Relaxed structures: amorphous Si53B47 oxynitride with 22% N

A learned potential made each cell by melting and quenching, and DFT then relaxed it at 0 K.

A cell of the glass, with its volume free (B18N14O48Si21), relaxed in r2SCAN+rVV10:
101
Lattice="11.0064 0 0 0 11.0064 0 0 0 11.0064" pbc="T T T"
Si 4.942 2.151 0.089
B 6.325 6.695 0.103
O 8.139 9.84 0.136
B 8.826 2.749 0.156
O 3.515 8.65 0.301
N 5.823 3.588 0.393
Si 9.235 10.974 0.385
N 1.074 3.05 0.493
N 2.005 0.231 0.61
B 3.149 1.084 0.603
B 10.941 3.192 1.022
O 1.749 6.154 0.967
O 4.407 1.055 1.278
N 9.585 3.257 1.333
O 5.887 6.19 1.292
B 3.304 8.479 1.64
Si 6.137 4.642 1.732
B 1.786 10.342 1.734
O 9.409 0.038 1.994
O 7.691 4.534 2.127
B 2.461 6.202 2.148
O 0.535 10.012 2.168
O 3.329 7.261 2.296
B 8.961 4.089 2.36
N 2.885 9.635 2.39
B 10.375 10.42 2.717
O 5.13 4.335 2.93
O 2.234 5.279 3.114
N 9.676 4.45 3.557
Si 4.717 2.968 3.688
N 6.062 2.04 3.827
B 2.925 9.55 3.81
B 6.103 0.756 3.908
O 6.144 10.488 3.981
N 3.183 2.822 4.094
O 10.123 10.193 4.05
O 10.622 1.751 4.281
B 9.373 5.669 4.349
Si 2.368 4.249 4.388
O 4.024 8.958 4.415
O 1.911 10.09 4.538
Si 10.46 3.345 4.638
O 8.077 6.045 4.565
O 6.627 8.197 4.815
O 10.419 6.385 4.895
Si 5.494 9.315 4.937
O 0.89 3.931 4.985
Si 10.133 0.401 5.102
O 5.493 5.969 5.318
Si 6.9 6.73 5.425
O 3.055 5.099 5.614
O 8.653 0.826 5.657
O 9.433 3.392 5.934
O 1.038 8.218 6.127
Si 1.44 9.808 6.064
Si 4.465 5.236 6.337
Si 10.928 7.057 6.294
O 5.341 9.84 6.45
N 0.143 10.902 6.436
O 5.21 3.78 6.551
Si 8.694 2.124 6.662
O 7.241 6.783 7.01
O 9.659 7.778 7.01
O 2.719 10.158 6.963
O 7.191 2.517 7.058
O 0.415 5.845 7.273
B 6.179 3.364 7.418
Si 4.175 9.865 7.585
B 10.917 0.633 7.658
O 4.26 6.081 7.692
N 9.797 1.571 7.848
Si 8.527 7.082 7.939
O 9.109 5.641 8.449
B 3.685 7.045 8.449
N 4.07 8.473 8.533
O 4.486 0.148 8.553
B 10.825 2.244 8.617
Si 10.673 5.176 8.564
O 10.959 3.587 8.703
O 6.093 3.808 8.696
N 0.749 1.081 8.838
O 8.206 8.14 9.098
O 6.477 10.129 9.204
B 5.626 0.188 9.304
N 2.631 6.909 9.449
O 1.726 9.618 9.557
Si 2.91 8.546 9.822
O 0.241 5.795 9.938
O 5.889 1.263 10.104
Si 6.772 4.198 10.078
O 2.575 4.401 10.131
O 6.784 5.828 10.141
Si 7.277 9.028 10.061
Si 1.048 10.995 10.144
O 8.27 3.633 10.288
Si 1.8 5.794 10.402
O 10.576 10.536 10.641
N 3.275 2.201 10.687
B 2.276 3.216 10.752
O 8.764 1.43 10.876
O 6.318 8.034 10.901

A cell of the glass, with its volume free (B18N14O48Si21), relaxed in r2SCAN+rVV10:
101
Lattice="11.1323 0 0 0 11.1323 0 0 0 11.1323" pbc="T T T"
B 9.418 0.873 0.126
O 2.802 7.589 0.193
Si 0.531 10.663 0.748
B 4.729 3.475 0.924
B 6.201 11.015 1
Si 7.348 4.35 1.197
O 10.867 9.344 1.294
N 6.655 9.6 1.303
O 9.217 1.051 1.471
O 5.788 4.136 1.541
O 1.437 5.788 1.508
O 3.646 3.066 1.604
Si 2.657 6.864 1.619
N 8.299 5.68 1.844
N 6.041 0.915 1.933
O 1.088 0.318 2.083
N 8.45 3.347 2.051
O 3.984 6.06 2.14
N 8.72 8.354 2.146
B 8.999 2.062 2.342
B 9.175 4.563 2.286
B 9.962 9.187 2.326
B 7.579 9.287 2.324
B 8.735 6.914 2.479
O 10.485 4.543 2.568
B 2.015 0.809 2.842
Si 0.851 4.993 2.814
O 2.277 7.917 2.834
Si 3.127 2.974 3.132
O 1.647 3.65 3.124
Si 6.672 0.459 3.353
O 10.154 9.933 3.466
N 2.924 1.37 3.578
O 9.369 1.738 3.63
Si 4.431 5.559 3.644
N 7.545 10.141 3.557
O 9.434 6.62 3.659
O 6.008 5.894 3.912
O 4.096 4.003 3.961
O 1.019 6.001 4.078
Si 2.125 7.177 4.295
O 6.953 1.492 4.556
O 3.555 6.513 4.647
Si 8.957 9.957 4.607
Si 8.544 1.634 5.008
B 6.421 5.88 5.222
Si 9.093 6.899 5.205
O 9.08 8.519 5.31
O 1.626 8.118 5.507
O 7.636 6.331 5.606
N 8.985 0.124 5.771
O 8.766 2.975 5.867
O 5.542 5.418 6.156
O 10.112 6.089 6.163
B 1.032 7.602 6.631
B -0.001 5.424 6.839
N 1.208 6.212 7.078
Si 9.477 3.188 7.324
N 10.968 4.058 7.323
O 0.175 8.416 7.287
Si 9.056 0.219 7.527
O 8.567 8.201 7.622
B 2.375 5.674 7.75
Si 5.19 5.872 7.672
O 3.62 6.268 7.738
O 9.724 1.671 7.844
O 6.03 7.246 7.972
O 7.554 0.087 8.17
Si 10.02 8.664 8.206
O 1.582 2.025 8.278
O 8.411 3.922 8.258
O 9.981 10.267 8.299
O 3.923 2.417 8.391
O 2.238 4.533 8.469
B 2.834 1.6 8.619
Si 0.968 3.504 8.559
Si 7.441 7.628 8.627
N 5.791 4.662 8.729
O 3.004 0.347 9.137
O 6.394 2.138 9.136
Si 5.123 3.121 9.212
Si 7.456 4.715 9.27
N 8.161 6.286 9.393
Si 7.054 0.75 9.591
O 10.136 7.783 9.588
O 3.291 9.215 9.622
O 7.33 8.761 9.763
B 9.464 6.621 9.898
B 2.658 10.407 9.885
N 0.246 3.556 10.075
O 8.441 1.098 10.37
B 10.799 4.642 10.443
B 3.685 8.324 10.586
N 6.035 10.967 10.626
O 4.656 3.281 10.724
O 7.547 4.091 10.749
O 10.171 5.738 10.726
O 5.021 8.199 10.824
Si 6.251 9.265 10.822
O 10.646 0.369 10.936
O 1.82 10.416 10.971

A cell of the glass, with its volume free (B18N14O48Si21), relaxed in r2SCAN+rVV10:
101
Lattice="10.8657 0 0 0 10.8657 0 0 0 10.8657" pbc="T T T"
Si 7.5 10.23 0.106
N 6.381 0.689 0.244
B 10.074 2.898 0.185
O 2.518 6.411 0.266
O 10.045 4.198 0.471
O 5.185 5.429 0.497
O 2.949 10.638 0.534
O 10.57 6.654 0.607
Si 4.089 6.634 0.706
O 7.957 5.708 0.867
O 1.289 8.639 1.018
N 10.057 1.756 1.135
Si 1.219 7.021 1.084
Si 9.54 5.534 1.175
Si 5.977 1.644 1.59
O 7.818 9.513 1.557
O 4.346 1.64 1.656
Si 3.092 0.643 1.898
O 6.505 3.18 1.866
O 1.659 1.345 2.106
O 3.962 6.678 2.356
B 6.98 8.845 2.403
Si 0.14 1.688 2.533
O 1.387 6.399 2.58
O 5.713 9.222 2.678
O 9.684 5.436 2.78
O 6.638 0.883 2.862
O 7.422 7.629 2.954
O 3.36 10.362 3.032
O 0.139 3.133 3.287
Si 2.786 6.065 3.329
B 6.968 6.443 3.281
Si 6.881 3.662 3.42
O 10.457 0.52 3.547
N 6.553 5.284 3.637
O 2.936 4.49 3.687
O 8.455 3.362 3.764
Si 9.851 4.168 3.774
Si 4.683 9.812 3.775
O 3.243 2.108 4.039
B 6.056 1.272 4.055
O 6.108 2.597 4.434
B 2.811 3.388 4.47
N 5.321 0.241 4.684
O 2.794 6.886 4.709
B 0.147 10.831 4.652
O 4.296 8.714 4.894
O 1.336 0.425 5.187
O 10.283 4.741 5.226
B 3.863 7.471 5.299
N 10.434 9.652 5.299
O 7.954 9.901 5.322
Si 2.567 1.442 5.41
B 9.076 9.098 5.389
N 2.211 3.078 5.767
O 8.928 7.78 5.778
B 4.879 0.248 6.054
O 4.502 6.844 6.318
B 7.791 7.133 6.347
B 0.364 9.179 6.344
O 3.648 0.722 6.412
N 8.009 5.745 6.613
Si 9.611 5.116 6.654
N 6.668 7.961 6.694
Si 7.064 9.64 6.693
B 1.448 3.57 6.861
O 5.747 10.551 6.936
B 5.315 7.644 7.093
B 7.602 4.483 7.239
O 0.425 2.773 7.319
N 1.036 8.833 7.35
N 8.875 3.757 7.468
O 6.33 4.038 7.537
O 1.807 4.746 7.456
O 10.653 5.987 7.526
O 9.384 0.957 7.773
B 1.128 5.867 7.806
O 8.06 9.896 7.918
Si 9.877 2.497 8.082
O 4.724 8.274 8.131
B 1.722 8.211 8.386
O 1.806 6.842 8.466
B 8.725 0.022 8.556
O 6.751 1.564 8.628
Si 6.197 3.106 8.862
O 4.648 10.549 9.331
N 2.435 8.986 9.422
Si 4.122 9 9.446
O 4.803 2.481 9.534
Si 5.526 0.973 9.641
N 10.174 2.34 9.743
O 6.726 6.697 9.77
O 6.959 3.994 9.995
N 8.81 10.793 10.024
O 6.879 9.016 10.096
B 6.165 7.869 10.212
O 0.544 10.709 10.407
Si 10.15 0.813 10.557
N 4.784 7.978 10.718
Si 6.694 5.391 10.752
Si 1.763 9.742 10.774

A cell of the glass, with its volume free (B18N14O48Si21), relaxed in r2SCAN+rVV10:
101
Lattice="10.9186 0 0 0 10.9186 0 0 0 10.9186" pbc="T T T"
B 3.733 0.838 0.015
O 7.255 4.888 0.357
O 8.58 0.943 0.528
Si 0.47 8.943 0.503
O 4.32 4.777 0.745
B 8.505 5.3 0.784
N 9.897 9.539 0.778
B 2.194 10.159 1.001
O 0.523 5.528 1.08
N 3.045 0.408 1.169
O 0.093 1.169 1.348
Si 9.722 0.119 1.381
N 1.619 9.161 1.882
N 9.038 4.989 2.055
O 3.14 3.037 2.249
Si 4.156 4.292 2.288
B 0.601 1.766 2.439
Si 10.531 5.791 2.425
Si 3.035 1.427 2.543
O 8.319 2.715 2.615
O 10.297 7.362 2.679
O 0.308 3.052 2.792
B 8.325 4.032 2.894
O 9.288 0.33 2.991
O 5.611 3.958 2.951
O 1.582 1.172 3.224
O 3.646 5.553 3.159
B 1.58 9.212 3.308
O 6.78 0.6 3.391
O 4.248 1.15 3.502
Si 8.178 1.371 3.52
B 6.312 4.788 3.802
O 0.357 5.322 3.793
B 10.263 8.221 3.758
B 4.458 6.417 3.871
O 7.642 4.519 3.985
O 3.997 7.665 3.977
O 2.713 9.62 4.005
O 0.445 8.965 4.067
B 3.921 9.007 4.121
Si 5.429 0.371 4.214
Si 0.692 3.799 4.183
O 5.079 9.718 4.321
N 5.748 5.967 4.415
O 9.128 8.221 4.534
O 2.096 3.643 4.964
O 8.338 1.866 5.081
O 10.556 3.239 5.252
O 5.561 1.103 5.643
B 8.392 8.704 5.571
Si 6.531 6.599 5.837
O 7.178 8.092 5.84
Si 9.461 2.449 6.056
O 3.026 1.893 6.212
B 2.282 3.027 6.191
O 8.769 9.792 6.34
O 7.753 5.663 6.39
O 3.063 7.781 6.479
Si 4.396 1.204 6.753
O 10.029 1.233 6.922
O 5.353 6.432 6.968
O 6.578 3.726 7.137
B 1.973 7.203 7.125
O 9.045 3.678 7.178
B 7.669 4.571 7.201
O 4.194 10.601 7.243
O 1.686 3.556 7.325
O 0.791 7.86 7.265
Si 9.575 10.673 7.434
Si 4.017 7.046 7.618
B 1.009 9.112 7.841
N 2.523 6.1 7.921
O 10.894 9.962 7.944
N 4.934 2.177 8.02
B 5.648 3.425 8.092
O 2.213 9.472 8.323
Si 1.758 4.681 8.506
Si 3.762 9.801 8.607
O 8.013 4.933 8.735
N 8.601 0.053 8.816
Si 9.516 4.087 8.798
N 4.524 8.235 8.754
N 0.083 4.952 9.141
B 7.705 9.956 9.125
N 5.437 4.242 9.282
B 5.877 8.077 9.284
N 6.778 9.134 9.349
Si 5.217 1.411 9.51
O 9.26 2.709 9.589
O 2.661 4.112 9.723
O 6.293 6.811 9.685
N 4.25 0.012 9.816
O 6.789 1.633 9.788
Si 6.685 5.289 9.808
Si 8.366 1.361 9.937
Si 4.118 3.806 10.379
O 0.492 7.567 10.447
Si 10.858 6.06 10.565
O 1.602 9.953 10.689
N 4.329 2.174 10.761
O 9.232 6.006 10.756
